Relaxed structures from a DFT study of trisilylamine adsorbed on Mo(110), with half a layer of O in threefold hollows (2×1)

They can include metastable forms and reference structures, such as a clean host or a free molecule. Learned potentials proposed many of the starting structures, and made any amorphous part.

A slab (H9Mo64NO8Si3), relaxed in r2SCAN+rVV10 with the first 32 atoms held:
85
Lattice="10.8912 0 0 -3.6304 10.2683 0 0 0 29" pbc="T T F"
Mo 0.908 1.284 5
Mo 3.63 1.284 5
Mo 6.353 1.284 5
Mo 9.076 1.284 5
Mo 0 3.851 5
Mo 2.723 3.851 5
Mo 5.446 3.851 5
Mo 8.168 3.851 5
Mo -0.908 6.418 5
Mo 1.815 6.418 5
Mo 4.538 6.418 5
Mo 7.261 6.418 5
Mo -1.815 8.985 5
Mo 0.908 8.985 5
Mo 3.63 8.985 5
Mo 6.353 8.985 5
Mo 0 0 7.223
Mo 2.723 0 7.223
Mo 5.446 0 7.223
Mo 8.168 0 7.223
Mo -0.908 2.567 7.223
Mo 1.815 2.567 7.223
Mo 4.538 2.567 7.223
Mo 7.261 2.567 7.223
Mo -1.815 5.134 7.223
Mo 0.908 5.134 7.223
Mo 3.63 5.134 7.223
Mo 6.353 5.134 7.223
Mo -2.723 7.701 7.223
Mo 0 7.701 7.223
Mo 2.723 7.701 7.223
Mo 5.446 7.701 7.223
Mo 3.616 1.299 9.438
Mo 9.056 1.297 9.428
Mo 2.719 3.861 9.444
Mo 8.15 3.865 9.425
Mo 1.803 6.429 9.432
Mo 7.243 6.44 9.421
Mo 0.886 8.999 9.424
Mo 6.335 9.009 9.425
Mo 0.903 1.29 9.482
Mo 6.339 1.299 9.489
Mo -0.006 3.857 9.479
Mo 5.434 3.869 9.497
Mo -0.914 6.424 9.48
Mo 4.54 6.432 9.479
Mo -1.82 8.993 9.482
Mo 3.622 8.996 9.482
Mo 5.331 0.075 11.634
Mo 10.772 0.075 11.632
Mo 9.855 2.641 11.63
Mo 8.954 5.218 11.623
Mo 2.611 7.791 11.61
Mo 8.06 7.778 11.624
Mo 1.799 2.522 11.672
Mo 7.273 2.53 11.684
Mo 4.398 2.594 11.712
Mo 0.897 5.1 11.672
Mo 6.369 5.101 11.683
Mo 3.503 5.198 11.681
Mo 0.016 7.667 11.697
Mo 5.458 7.666 11.686
Mo -0.9 10.225 11.69
Mo 4.551 10.232 11.7
O 1.308 0.9 12.815
O 6.753 0.902 12.822
O 0.397 3.466 12.809
O 5.911 3.49 12.83
O -0.511 6.038 12.812
O 5.002 6.068 12.844
O -1.425 8.601 12.814
O 4.023 8.6 12.814
H 2.581 5.147 13.43
H 3.778 2.316 13.656
H 6.966 5.157 14.565
Si 3.038 5.282 14.91
Si 4.37 2.65 15.037
H 5.693 2.023 15.195
H 3.212 6.724 15.16
N 4.443 4.364 15.27
H 1.848 4.698 15.574
Si 5.963 5.148 15.658
H 3.347 2.055 15.933
H 5.652 6.54 16.052
H 6.552 4.414 16.806

A slab (H9Mo64NO8Si3), relaxed in r2SCAN+rVV10 with the first 32 atoms held:
85
Lattice="10.8912 0 0 -3.6304 10.2683 0 0 0 29" pbc="T T F"
Mo 0.908 1.284 5
Mo 3.63 1.284 5
Mo 6.353 1.284 5
Mo 9.076 1.284 5
Mo 0 3.851 5
Mo 2.723 3.851 5
Mo 5.446 3.851 5
Mo 8.168 3.851 5
Mo -0.908 6.418 5
Mo 1.815 6.418 5
Mo 4.538 6.418 5
Mo 7.261 6.418 5
Mo -1.815 8.985 5
Mo 0.908 8.985 5
Mo 3.63 8.985 5
Mo 6.353 8.985 5
Mo 0 0 7.223
Mo 2.723 0 7.223
Mo 5.446 0 7.223
Mo 8.168 0 7.223
Mo -0.908 2.567 7.223
Mo 1.815 2.567 7.223
Mo 4.538 2.567 7.223
Mo 7.261 2.567 7.223
Mo -1.815 5.134 7.223
Mo 0.908 5.134 7.223
Mo 3.63 5.134 7.223
Mo 6.353 5.134 7.223
Mo -2.723 7.701 7.223
Mo 0 7.701 7.223
Mo 2.723 7.701 7.223
Mo 5.446 7.701 7.223
Mo 3.616 1.299 9.438
Mo 9.056 1.297 9.428
Mo 2.719 3.861 9.444
Mo 8.15 3.864 9.425
Mo 1.803 6.429 9.432
Mo 7.243 6.44 9.421
Mo 0.886 8.999 9.424
Mo 6.335 9.009 9.425
Mo 0.903 1.29 9.481
Mo 6.339 1.299 9.49
Mo -0.006 3.857 9.48
Mo 5.433 3.869 9.497
Mo -0.914 6.425 9.479
Mo 4.54 6.432 9.479
Mo -1.82 8.993 9.482
Mo 3.622 8.996 9.482
Mo 5.332 0.075 11.635
Mo 10.773 0.075 11.632
Mo 9.855 2.641 11.63
Mo 8.954 5.217 11.623
Mo 2.611 7.791 11.61
Mo 8.06 7.778 11.625
Mo 1.799 2.522 11.672
Mo 7.273 2.53 11.684
Mo 4.397 2.592 11.713
Mo 0.897 5.1 11.672
Mo 6.368 5.1 11.683
Mo 3.503 5.2 11.681
Mo 0.017 7.667 11.697
Mo 5.458 7.665 11.686
Mo -0.9 10.225 11.69
Mo 4.551 10.232 11.699
O 1.308 0.9 12.814
O 6.754 0.901 12.822
O 0.396 3.466 12.809
O 5.911 3.489 12.831
O -0.511 6.038 12.812
O 5.003 6.068 12.845
O -1.424 8.601 12.814
O 4.023 8.6 12.813
H 2.589 5.15 13.435
H 3.759 2.333 13.645
H 6.972 5.167 14.554
Si 3.059 5.297 14.909
Si 4.355 2.648 15.028
H 3.254 6.738 15.147
H 5.669 2.002 15.186
N 4.452 4.361 15.268
H 1.865 4.737 15.587
Si 5.982 5.122 15.66
H 3.323 2.064 15.919
H 5.683 6.501 16.105
H 6.581 4.344 16.773

A slab (H9Mo64NO8Si3), relaxed in r2SCAN+rVV10 with the first 32 atoms held:
85
Lattice="10.8912 0 0 -3.6304 10.2683 0 0 0 29" pbc="T T F"
Mo 0.908 1.284 5
Mo 3.63 1.284 5
Mo 6.353 1.284 5
Mo 9.076 1.284 5
Mo 0 3.851 5
Mo 2.723 3.851 5
Mo 5.446 3.851 5
Mo 8.168 3.851 5
Mo -0.908 6.418 5
Mo 1.815 6.418 5
Mo 4.538 6.418 5
Mo 7.261 6.418 5
Mo -1.815 8.985 5
Mo 0.908 8.985 5
Mo 3.63 8.985 5
Mo 6.353 8.985 5
Mo 0 0 7.223
Mo 2.723 0 7.223
Mo 5.446 0 7.223
Mo 8.168 0 7.223
Mo -0.908 2.567 7.223
Mo 1.815 2.567 7.223
Mo 4.538 2.567 7.223
Mo 7.261 2.567 7.223
Mo -1.815 5.134 7.223
Mo 0.908 5.134 7.223
Mo 3.63 5.134 7.223
Mo 6.353 5.134 7.223
Mo -2.723 7.701 7.223
Mo 0 7.701 7.223
Mo 2.723 7.701 7.223
Mo 5.446 7.701 7.223
Mo 3.611 1.295 9.428
Mo 9.056 1.299 9.43
Mo 2.71 3.867 9.437
Mo 8.148 3.863 9.429
Mo 1.806 6.426 9.438
Mo 7.243 6.433 9.427
Mo 0.887 9 9.427
Mo 6.336 9.011 9.421
Mo 0.904 1.292 9.482
Mo 6.344 1.292 9.486
Mo -0.008 3.858 9.485
Mo 5.432 3.867 9.493
Mo -0.912 6.424 9.483
Mo 4.541 6.429 9.48
Mo -1.822 8.992 9.483
Mo 3.623 8.996 9.481
Mo 5.332 0.075 11.635
Mo 10.777 0.077 11.632
Mo 4.414 2.627 11.634
Mo 9.864 2.644 11.634
Mo 8.953 5.215 11.629
Mo 2.613 7.787 11.614
Mo 8.061 7.788 11.62
Mo 1.818 2.524 11.686
Mo 7.273 2.532 11.692
Mo 0.899 5.098 11.681
Mo 6.373 5.109 11.697
Mo 3.492 5.178 11.709
Mo 0.017 7.668 11.699
Mo 5.46 7.672 11.678
Mo -0.892 10.232 11.696
Mo 4.553 10.238 11.7
O 1.301 0.904 12.813
O 6.742 0.908 12.818
O 0.4 3.474 12.814
O 5.845 3.467 12.808
O -0.513 6.04 12.814
O 4.998 6.087 12.839
O -1.42 8.609 12.814
O 4.029 8.61 12.808
H 2.801 4.868 13.515
H 7.157 5.31 14.297
H 4.037 2.223 14.613
Si 3.264 5.295 14.939
H 3.215 6.768 14.994
N 4.771 4.643 15.404
Si 6.238 5.581 15.448
H 6.301 2.502 15.498
H 5.9 7.022 15.468
Si 4.886 2.911 15.629
H 2.172 4.649 15.71
H 6.977 5.202 16.679
H 4.374 2.538 16.972

A slab (H9Mo64NO8Si3), relaxed in r2SCAN+rVV10 with the first 32 atoms held:
85
Lattice="10.8912 0 0 -3.6304 10.2683 0 0 0 29" pbc="T T F"
Mo 0.908 1.284 5
Mo 3.63 1.284 5
Mo 6.353 1.284 5
Mo 9.076 1.284 5
Mo 0 3.851 5
Mo 2.723 3.851 5
Mo 5.446 3.851 5
Mo 8.168 3.851 5
Mo -0.908 6.418 5
Mo 1.815 6.418 5
Mo 4.538 6.418 5
Mo 7.261 6.418 5
Mo -1.815 8.985 5
Mo 0.908 8.985 5
Mo 3.63 8.985 5
Mo 6.353 8.985 5
Mo 0 0 7.223
Mo 2.723 0 7.223
Mo 5.446 0 7.223
Mo 8.168 0 7.223
Mo -0.908 2.567 7.223
Mo 1.815 2.567 7.223
Mo 4.538 2.567 7.223
Mo 7.261 2.567 7.223
Mo -1.815 5.134 7.223
Mo 0.908 5.134 7.223
Mo 3.63 5.134 7.223
Mo 6.353 5.134 7.223
Mo -2.723 7.701 7.223
Mo 0 7.701 7.223
Mo 2.723 7.701 7.223
Mo 5.446 7.701 7.223
Mo 3.622 1.293 9.438
Mo 9.058 1.298 9.426
Mo 2.7 3.868 9.424
Mo 8.151 3.873 9.426
Mo 1.797 6.433 9.43
Mo 7.242 6.434 9.429
Mo 0.895 8.999 9.435
Mo 6.335 8.998 9.428
Mo 0.903 1.292 9.481
Mo 6.356 1.296 9.485
Mo -0.007 3.859 9.483
Mo 5.44 3.861 9.48
Mo -0.912 6.425 9.482
Mo 4.529 6.426 9.487
Mo -1.82 8.991 9.483
Mo 3.615 9.002 9.492
Mo 10.768 0.08 11.631
Mo 9.877 2.645 11.627
Mo 4.422 2.667 11.606
Mo 3.518 5.215 11.631
Mo 8.964 5.213 11.63
Mo 2.61 7.786 11.64
Mo 8.052 7.776 11.631
Mo 5.322 0.038 11.71
Mo 1.828 2.538 11.691
Mo 7.279 2.53 11.687
Mo 0.926 5.102 11.699
Mo 6.369 5.102 11.696
Mo 0.008 7.663 11.691
Mo 5.461 7.665 11.699
Mo -0.921 10.235 11.671
Mo 4.557 10.234 11.689
O 1.31 0.909 12.811
O 6.83 0.918 12.847
O 0.395 3.479 12.814
O 5.85 3.474 12.809
O -0.515 6.039 12.813
O 4.927 6.038 12.818
O -1.416 8.604 12.812
O 4.043 8.607 12.824
H 4.387 0.204 13.406
H 3.489 2.914 14.37
H 7.793 2.866 14.581
Si 4.961 0.084 14.868
H 2.337 9.28 14.942
N 5.541 1.599 15.401
H 7.983 0.64 15.533
H 0.053 10.01 15.538
Si 7.247 1.924 15.594
Si 4.404 2.916 15.555
H 5.149 4.191 15.619
H 3.568 2.742 16.769
H 7.433 2.553 16.927

A slab (H9Mo64NO8Si3), relaxed in r2SCAN+rVV10 with the first 32 atoms held:
85
Lattice="10.8912 0 0 -3.6304 10.2683 0 0 0 29" pbc="T T F"
Mo 0.908 1.284 5
Mo 3.63 1.284 5
Mo 6.353 1.284 5
Mo 9.076 1.284 5
Mo 0 3.851 5
Mo 2.723 3.851 5
Mo 5.446 3.851 5
Mo 8.168 3.851 5
Mo -0.908 6.418 5
Mo 1.815 6.418 5
Mo 4.538 6.418 5
Mo 7.261 6.418 5
Mo -1.815 8.985 5
Mo 0.908 8.985 5
Mo 3.63 8.985 5
Mo 6.353 8.985 5
Mo 0 0 7.223
Mo 2.723 0 7.223
Mo 5.446 0 7.223
Mo 8.168 0 7.223
Mo -0.908 2.567 7.223
Mo 1.815 2.567 7.223
Mo 4.538 2.567 7.223
Mo 7.261 2.567 7.223
Mo -1.815 5.134 7.223
Mo 0.908 5.134 7.223
Mo 3.63 5.134 7.223
Mo 6.353 5.134 7.223
Mo -2.723 7.701 7.223
Mo 0 7.701 7.223
Mo 2.723 7.701 7.223
Mo 5.446 7.701 7.223
Mo 3.604 1.301 9.42
Mo 9.073 1.299 9.425
Mo 2.704 3.875 9.427
Mo 1.796 6.446 9.418
Mo 7.238 6.427 9.425
Mo 0.877 9.004 9.424
Mo 6.346 8.984 9.436
Mo 0.902 1.296 9.519
Mo 6.354 1.291 9.464
Mo 0.01 3.869 9.472
Mo 5.436 3.859 9.479
Mo 8.18 3.857 9.45
Mo -0.916 6.436 9.479
Mo 4.534 6.425 9.484
Mo -1.829 8.99 9.487
Mo 3.625 8.991 9.472
Mo 10.713 0.007 11.627
Mo 5.312 0.103 11.589
Mo 7.212 2.52 11.642
Mo 4.432 2.679 11.611
Mo 3.529 5.231 11.635
Mo 8.959 5.237 11.611
Mo 2.603 7.776 11.617
Mo 8.072 7.77 11.647
Mo 2.787 0.02 11.734
Mo 1.832 2.546 11.69
Mo 0.922 5.103 11.669
Mo 6.371 5.114 11.694
Mo 5.45 7.636 11.697
Mo 0.003 7.685 11.689
Mo 4.521 10.209 11.677
Mo 9.912 2.586 11.818
O 6.745 0.861 12.794
H 9.596 1.026 12.806
O 5.854 3.476 12.809
H 8.754 3.556 12.824
O 4.928 6.029 12.831
O -0.483 6.059 12.794
O -1.418 8.632 12.83
O 4.004 8.565 12.807
O 0.602 3.567 12.9
O 2.141 1.171 13.358
H 7.361 9.874 13.536
Si 1.014 0.544 14.379
Si 9.563 2.498 14.402
H 8.317 1.803 14.817
H -1.341 3.858 15.009
N 0.056 1.711 15.151
H -1.967 9.913 15.347
H 1.203 3.874 16.216
Si 0.685 2.529 16.565
H 1.791 1.699 17.104
H -0.384 2.669 17.581

A slab (H9Mo64NO8Si3), relaxed in r2SCAN+rVV10 with the first 32 atoms held:
85
Lattice="10.8912 0 0 -3.6304 10.2683 0 0 0 29" pbc="T T F"
Mo 0.908 1.284 5
Mo 3.63 1.284 5
Mo 6.353 1.284 5
Mo 9.076 1.284 5
Mo 0 3.851 5
Mo 2.723 3.851 5
Mo 5.446 3.851 5
Mo 8.168 3.851 5
Mo -0.908 6.418 5
Mo 1.815 6.418 5
Mo 4.538 6.418 5
Mo 7.261 6.418 5
Mo -1.815 8.985 5
Mo 0.908 8.985 5
Mo 3.63 8.985 5
Mo 6.353 8.985 5
Mo 0 0 7.223
Mo 2.723 0 7.223
Mo 5.446 0 7.223
Mo 8.168 0 7.223
Mo -0.908 2.567 7.223
Mo 1.815 2.567 7.223
Mo 4.538 2.567 7.223
Mo 7.261 2.567 7.223
Mo -1.815 5.134 7.223
Mo 0.908 5.134 7.223
Mo 3.63 5.134 7.223
Mo 6.353 5.134 7.223
Mo -2.723 7.701 7.223
Mo 0 7.701 7.223
Mo 2.723 7.701 7.223
Mo 5.446 7.701 7.223
Mo 3.618 1.299 9.421
Mo 9.062 1.303 9.434
Mo 2.709 3.864 9.434
Mo 8.156 3.873 9.427
Mo 1.803 6.429 9.438
Mo 7.24 6.437 9.42
Mo 0.889 9.001 9.428
Mo 6.331 9.006 9.435
Mo 0.905 1.289 9.485
Mo 6.347 1.286 9.469
Mo -0.002 3.855 9.489
Mo 5.438 3.858 9.473
Mo -0.911 6.423 9.474
Mo 4.529 6.428 9.483
Mo -1.822 8.993 9.477
Mo 3.63 8.997 9.495
Mo 5.32 0.127 11.621
Mo 4.442 2.652 11.627
Mo 3.515 5.221 11.645
Mo 8.959 5.275 11.62
Mo 2.587 7.774 11.618
Mo 8.051 7.787 11.634
Mo 10.76 0.1 11.657
Mo 1.831 2.538 11.688
Mo 7.239 2.53 11.665
Mo 9.884 2.624 11.652
Mo 0.923 5.085 11.704
Mo 6.349 5.118 11.674
Mo -0.021 7.638 11.688
Mo 5.462 7.678 11.689
Mo -0.895 10.245 11.681
Mo 4.553 10.246 11.7
H 8.624 3.526 12.728
H 1.397 8.703 12.728
O 1.32 0.895 12.817
O 0.434 3.453 12.826
O 5.868 3.496 12.815
O -0.479 6.008 12.848
O 4.954 6.046 12.821
O -1.423 8.602 12.815
O 6.845 0.907 13.08
O 4.117 8.532 13.061
Si 3.99 8.398 14.73
Si 6.79 0.927 14.753
H 0.252 10.022 14.989
H 3.515 7.049 15.084
H 8.125 1.378 15.2
H 5.693 1.81 15.195
N 2.838 9.574 15.241
H 5.336 8.715 15.253
H 0.965 7.724 15.358
Si 1.204 9.141 15.712
H 1.023 9.332 17.172

A slab (H9Mo64NO8Si3), relaxed in r2SCAN+rVV10 with the first 32 atoms held:
85
Lattice="10.8912 0 0 -3.6304 10.2683 0 0 0 29" pbc="T T F"
Mo 0.908 1.284 5
Mo 3.63 1.284 5
Mo 6.353 1.284 5
Mo 9.076 1.284 5
Mo 0 3.851 5
Mo 2.723 3.851 5
Mo 5.446 3.851 5
Mo 8.168 3.851 5
Mo -0.908 6.418 5
Mo 1.815 6.418 5
Mo 4.538 6.418 5
Mo 7.261 6.418 5
Mo -1.815 8.985 5
Mo 0.908 8.985 5
Mo 3.63 8.985 5
Mo 6.353 8.985 5
Mo 0 0 7.223
Mo 2.723 0 7.223
Mo 5.446 0 7.223
Mo 8.168 0 7.223
Mo -0.908 2.567 7.223
Mo 1.815 2.567 7.223
Mo 4.538 2.567 7.223
Mo 7.261 2.567 7.223
Mo -1.815 5.134 7.223
Mo 0.908 5.134 7.223
Mo 3.63 5.134 7.223
Mo 6.353 5.134 7.223
Mo -2.723 7.701 7.223
Mo 0 7.701 7.223
Mo 2.723 7.701 7.223
Mo 5.446 7.701 7.223
Mo 3.616 1.301 9.415
Mo 9.071 1.298 9.45
Mo 2.708 3.876 9.424
Mo 8.16 3.87 9.426
Mo 1.804 6.434 9.429
Mo 7.248 6.433 9.42
Mo 0.891 8.998 9.418
Mo 6.338 8.998 9.44
Mo 0.916 1.298 9.485
Mo 6.344 1.289 9.46
Mo -0.005 3.852 9.495
Mo 5.433 3.86 9.469
Mo -0.917 6.425 9.474
Mo 4.529 6.426 9.476
Mo -1.831 9.001 9.485
Mo 3.629 9 9.488
Mo 5.301 0.126 11.617
Mo 4.437 2.658 11.621
Mo 3.513 5.23 11.63
Mo 8.958 5.271 11.628
Mo 2.591 7.78 11.62
Mo 1.825 2.535 11.666
Mo 7.231 2.547 11.654
Mo 9.881 2.618 11.684
Mo 0.922 5.087 11.696
Mo 6.346 5.128 11.673
Mo -0.015 7.647 11.682
Mo 5.421 7.675 11.67
Mo 8.076 7.769 11.654
Mo -0.901 10.253 11.675
Mo 4.491 10.264 11.69
Mo 10.726 0.097 11.752
H 8.605 3.549 12.728
H 1.396 8.711 12.739
O 0.459 3.477 12.824
O 5.849 3.502 12.805
O -0.482 6.01 12.841
O 4.941 6.025 12.823
O -1.379 8.594 12.82
H 6.843 8.64 12.774
O 1.444 0.931 12.867
O 6.767 0.939 13.057
O 4.095 8.514 13.054
Si 9.962 0.606 14.227
H 10.003 2.046 14.608
Si 7.061 1.044 14.718
Si 4.435 8.62 14.709
N 8.421 0.02 14.942
H 5.602 7.776 15.02
H -3.505 10.139 14.972
H 7.36 2.446 15.054
H 5.863 0.511 15.4
H 3.208 8.223 15.428

A slab (H9Mo64NO8Si3), relaxed in rev-vdW-DF2 with the first 32 atoms held:
85
Lattice="10.9054 0 0 -3.6351 10.2817 0 0 0 29.0377" pbc="T T F"
Mo 0.909 1.286 5.007
Mo 3.635 1.286 5.007
Mo 6.361 1.286 5.007
Mo 9.088 1.286 5.007
Mo 0 3.856 5.007
Mo 2.727 3.856 5.007
Mo 5.453 3.856 5.007
Mo 8.179 3.856 5.007
Mo -0.909 6.426 5.007
Mo 1.817 6.426 5.007
Mo 4.544 6.426 5.007
Mo 7.27 6.426 5.007
Mo -1.817 8.997 5.007
Mo 0.909 8.997 5.007
Mo 3.635 8.997 5.007
Mo 6.361 8.997 5.007
Mo 0 0 7.232
Mo 2.727 0 7.232
Mo 5.453 0 7.232
Mo 8.179 0 7.232
Mo -0.909 2.57 7.232
Mo 1.817 2.57 7.232
Mo 4.544 2.57 7.232
Mo 7.27 2.57 7.232
Mo -1.817 5.141 7.232
Mo 0.909 5.141 7.232
Mo 3.635 5.141 7.232
Mo 6.361 5.141 7.232
Mo -2.727 7.711 7.232
Mo 0 7.711 7.232
Mo 2.727 7.711 7.232
Mo 5.453 7.711 7.232
Mo 3.619 1.302 9.449
Mo 9.067 1.299 9.439
Mo 8.159 3.87 9.435
Mo 1.804 6.438 9.443
Mo 7.251 6.449 9.432
Mo 0.886 9.011 9.435
Mo 6.341 9.021 9.436
Mo 0.902 1.291 9.493
Mo 6.347 1.3 9.501
Mo -0.008 3.862 9.491
Mo 2.721 3.867 9.455
Mo 5.438 3.873 9.508
Mo -0.916 6.433 9.492
Mo 4.543 6.44 9.492
Mo -1.823 9.005 9.494
Mo 3.625 9.008 9.494
Mo 5.335 0.081 11.649
Mo 10.784 0.082 11.648
Mo 9.864 2.652 11.645
Mo 8.962 5.231 11.64
Mo 2.613 7.807 11.626
Mo 8.067 7.797 11.64
Mo 1.793 2.532 11.683
Mo 7.274 2.541 11.693
Mo 4.4 2.604 11.728
Mo 0.889 5.111 11.681
Mo 6.369 5.115 11.691
Mo 3.506 5.209 11.699
Mo 0.01 7.683 11.707
Mo 5.458 7.683 11.697
Mo -0.909 10.246 11.701
Mo 4.549 10.252 11.71
O 1.312 0.905 12.84
O 6.766 0.908 12.847
O 0.399 3.475 12.834
O -0.509 6.049 12.836
O -1.421 8.616 12.839
O 4.032 8.615 12.839
O 5.921 3.504 12.853
O 5.012 6.08 12.865
H 2.601 5.158 13.47
H 3.778 2.313 13.669
H 6.965 5.166 14.658
Si 3.035 5.274 14.968
Si 4.348 2.611 15.077
H 5.674 1.974 15.245
H 3.231 6.718 15.238
N 4.435 4.333 15.337
H 1.825 4.693 15.618
Si 5.968 5.097 15.765
H 3.299 2.008 15.951
H 5.649 6.473 16.237
H 6.559 4.293 16.874

A slab (H9Mo64NO8Si3), relaxed in vdW-DF2 with the first 32 atoms held:
85
Lattice="11.1831 0 0 -3.7277 10.5435 0 0 0 29.7772" pbc="T T F"
Mo 0.932 1.318 5.134
Mo 3.727 1.318 5.134
Mo 6.523 1.318 5.134
Mo 9.319 1.318 5.134
Mo 0 3.954 5.134
Mo 2.796 3.954 5.134
Mo 5.592 3.954 5.134
Mo 8.387 3.954 5.134
Mo -0.932 6.59 5.134
Mo 1.864 6.59 5.134
Mo 4.66 6.59 5.134
Mo 7.456 6.59 5.134
Mo -1.864 9.226 5.134
Mo 0.932 9.226 5.134
Mo 3.727 9.226 5.134
Mo 6.523 9.226 5.134
Mo 0 0 7.417
Mo 2.796 0 7.417
Mo 5.592 0 7.417
Mo 8.387 0 7.417
Mo -0.932 2.636 7.417
Mo 1.864 2.636 7.417
Mo 4.66 2.636 7.417
Mo 7.456 2.636 7.417
Mo -1.864 5.272 7.417
Mo 0.932 5.272 7.417
Mo 3.727 5.272 7.417
Mo 6.523 5.272 7.417
Mo -2.796 7.907 7.417
Mo 0 7.907 7.417
Mo 2.796 7.907 7.417
Mo 5.592 7.907 7.417
Mo 0.932 1.328 9.738
Mo 3.707 1.33 9.679
Mo 6.517 1.325 9.743
Mo 9.297 1.336 9.684
Mo -0.005 3.961 9.739
Mo 2.78 3.976 9.69
Mo 5.582 3.97 9.743
Mo 8.366 3.968 9.68
Mo -0.935 6.596 9.737
Mo 1.854 6.601 9.689
Mo 4.659 6.598 9.742
Mo 7.436 6.608 9.677
Mo -1.868 9.233 9.739
Mo 0.91 9.242 9.68
Mo 3.724 9.237 9.738
Mo 6.503 9.252 9.674
Mo 11.047 0.082 11.945
Mo 4.519 2.709 11.934
Mo 10.109 2.719 11.948
Mo 9.174 5.356 11.943
Mo 2.666 7.996 11.933
Mo 8.259 7.999 11.935
Mo 5.459 0.08 11.95
Mo 1.881 2.585 12.001
Mo 7.479 2.594 12.012
Mo 0.935 5.226 11.992
Mo 6.551 5.235 11.999
Mo 3.565 5.322 12.025
Mo 0.031 7.866 12.012
Mo 5.622 7.872 11.995
Mo -0.902 10.5 12.012
Mo 4.687 10.505 12.017
O 1.336 0.919 13.133
O 6.922 0.923 13.143
O 0.412 3.558 13.135
O 5.998 3.558 13.132
O -0.525 6.192 13.133
O -1.456 8.83 13.135
O 4.136 8.829 13.132
O 5.139 6.24 13.151
H 3.035 4.985 14.069
H 7.273 5.546 15.098
H 4.308 2.206 15.286
Si 3.31 5.239 15.554
H 3.136 6.688 15.757
H 6.59 2.669 16.011
N 4.884 4.695 16.026
H 5.796 7.178 16.112
Si 5.159 2.955 16.242
H 2.258 4.438 16.218
Si 6.271 5.781 16.168
H 6.937 5.518 17.465
H 4.79 2.543 17.616

A slab (H9Mo64NO8Si3), relaxed in rev-vdW-DF2 with the first 32 atoms held:
85
Lattice="10.9054 0 0 -3.6351 10.2817 0 0 0 29.0377" pbc="T T F"
Mo 0.909 1.286 5.007
Mo 3.635 1.286 5.007
Mo 6.361 1.286 5.007
Mo 9.088 1.286 5.007
Mo 0 3.856 5.007
Mo 2.727 3.856 5.007
Mo 5.453 3.856 5.007
Mo 8.179 3.856 5.007
Mo -0.909 6.426 5.007
Mo 1.817 6.426 5.007
Mo 4.544 6.426 5.007
Mo 7.27 6.426 5.007
Mo -1.817 8.997 5.007
Mo 0.909 8.997 5.007
Mo 3.635 8.997 5.007
Mo 6.361 8.997 5.007
Mo 0 0 7.232
Mo 2.727 0 7.232
Mo 5.453 0 7.232
Mo 8.179 0 7.232
Mo -0.909 2.57 7.232
Mo 1.817 2.57 7.232
Mo 4.544 2.57 7.232
Mo 7.27 2.57 7.232
Mo -1.817 5.141 7.232
Mo 0.909 5.141 7.232
Mo 3.635 5.141 7.232
Mo 6.361 5.141 7.232
Mo -2.727 7.711 7.232
Mo 0 7.711 7.232
Mo 2.727 7.711 7.232
Mo 5.453 7.711 7.232
Mo 3.619 1.304 9.426
Mo 2.709 3.881 9.435
Mo 8.169 3.876 9.438
Mo 1.804 6.442 9.44
Mo 7.254 6.443 9.431
Mo 0.891 9.01 9.431
Mo 0.915 1.297 9.497
Mo 6.352 1.29 9.468
Mo 9.081 1.3 9.461
Mo -0.006 3.857 9.505
Mo 5.44 3.864 9.481
Mo -0.92 6.433 9.485
Mo 4.533 6.433 9.487
Mo -1.834 9.013 9.497
Mo 3.633 9.011 9.497
Mo 6.345 9.011 9.451
Mo 5.305 0.131 11.633
Mo 4.437 2.667 11.634
Mo 3.513 5.243 11.645
Mo 8.969 5.287 11.647
Mo 2.598 7.791 11.634
Mo 1.819 2.542 11.68
Mo 7.233 2.552 11.663
Mo 9.895 2.631 11.692
Mo 0.916 5.099 11.708
Mo 6.348 5.138 11.684
Mo -0.023 7.662 11.695
Mo 5.422 7.694 11.683
Mo 8.085 7.786 11.667
Mo -0.908 10.27 11.688
Mo 4.489 10.277 11.697
Mo 10.74 0.106 11.766
H 8.614 3.552 12.745
O 0.461 3.482 12.85
O 5.859 3.507 12.828
O 4.951 6.036 12.846
O -1.381 8.607 12.847
H 1.393 8.714 12.759
H 6.844 8.657 12.793
O 1.444 0.935 12.894
O -0.475 6.021 12.87
O 6.779 0.944 13.074
O 4.098 8.529 13.074
Si 9.994 0.611 14.259
H 10.035 2.052 14.664
Si 4.446 8.626 14.747
Si 7.071 1.051 14.754
N 8.439 0.022 14.977
H -3.495 10.136 15.008
H 7.369 2.463 15.087
H 5.622 7.777 15.05
H 5.862 0.508 15.428
H 3.208 8.226 15.463
